Relaxed structures from a DFT study of these cases:
- solid C6H18Ge2S (SMILES [CH3][Ge]([CH3])([CH3])[S][Ge]([CH3])([CH3])[CH3]); molecular crystal, 2 formula units per primitive cell, hypothetical packing copied from the Si analogue
- gaseous C6H18Ge2S (SMILES [CH3][Ge]([CH3])([CH3])[S][Ge]([CH3])([CH3])[CH3]); 2 formula units per primitive cell, hypothetical packing copied from the Si analogue

They can include metastable forms, forms that only their symmetry keeps from distorting, and reference structures, such as a clean host or a free molecule. Many lattices were held, and may come from another functional.

The crystal (C6H18Ge2S), relaxed in rev-vdW-DF2 with the lattice free:
{"group": "C2/c", "cell": {"a": 18.786, "b": 5.639, "c": 11.642, "beta": 114.58}, "sites": [["C", "8f", 0.078, 0.2663, 0.6249], ["C", "8f", 0.1309, 0.2633, 0.9282], ["C", "8f", 0.1863, 0.1547, 0.2978], ["Ge", "8f", 0.1014, 0.0696, 0.7752], ["H", "8f", 0.0444, 0.1672, 0.5377], ["H", "8f", 0.0448, 0.4251, 0.6281], ["H", "8f", 0.0871, 0.4015, 0.9157], ["H", "8f", 0.1336, 0.3228, 0.6227], ["H", "8f", 0.1372, 0.1494, 0.0086], ["H", "8f", 0.1672, 0.2839, 0.2202], ["H", "8f", 0.1875, 0.3494, 0.9481], ["H", "8f", 0.2038, 0.25, 0.3879], ["H", "8f", 0.2369, 0.0552, 0.2983], ["S", "4e", 0, 0.1718, 0.25]]}

A free molecule (6 C, 2 Ge, 18 H and 1 S atoms), relaxed in rev-vdW-DF2:
27
pbc="F F F"
H 0.258 -1.458 1.71
H 1.101 -2.941 1.186
H -0.577 -2.632 0.649
H 0.458 -3.086 -2.385
H 2.154 -3.284 -1.844
H 1.739 -2.041 -3.062
H 3.53 -1.06 0.016
H 2.623 0.398 0.517
H 3.132 0.207 -1.184
H 0.637 1.039 1.905
H -0.271 2.552 2.163
H 0.951 2.457 0.86
H -3.062 0.841 1.871
H -2.106 -0.64 1.569
H -3.331 -0.114 0.38
H -2.583 3.484 0.115
H -1.341 3.499 -1.175
H -2.843 2.557 -1.393
S -0.396 0.185 -1.596
C 0.389 -2.162 0.876
C 1.392 -2.554 -2.155
C 2.771 -0.326 -0.294
C 0.175 1.898 1.4
C -2.572 0.233 1.095
C -2.09 2.881 -0.662
Ge 1.094 -1.255 -0.718
Ge -1.233 1.32 0.157

A free molecule (6 C, 2 Ge, 18 H and 1 S atoms), relaxed in rev-vdW-DF2:
27
pbc="F F F"
H 0.348 -2.322 3.136
H 2.087 -1.918 3.278
H 1.543 -3.138 2.087
H 3.028 -1.453 -0.253
H 3.551 -0.243 0.959
H 2.65 0.276 -0.496
H -0.447 0.757 2.615
H 0.428 1.717 1.384
H 1.276 1.174 2.857
H 0.946 0.746 -2.481
H 0.751 1.827 -1.069
H -0.175 2.138 -2.563
H -2.943 2.073 -0.797
H -1.988 1.715 0.673
H -3.306 0.616 0.178
H -2.642 0.25 -3.426
H -1.495 -1.125 -3.442
H -2.994 -1.224 -2.475
S -0.522 -1.57 -0.14
C 1.284 -2.189 2.576
C 2.752 -0.518 0.255
C 0.518 0.896 2.109
C 0.229 1.35 -1.909
C -2.502 1.269 -0.188
C -2.196 -0.552 -2.82
Ge 1.071 -0.775 1.235
Ge -1.255 0.222 -1.285
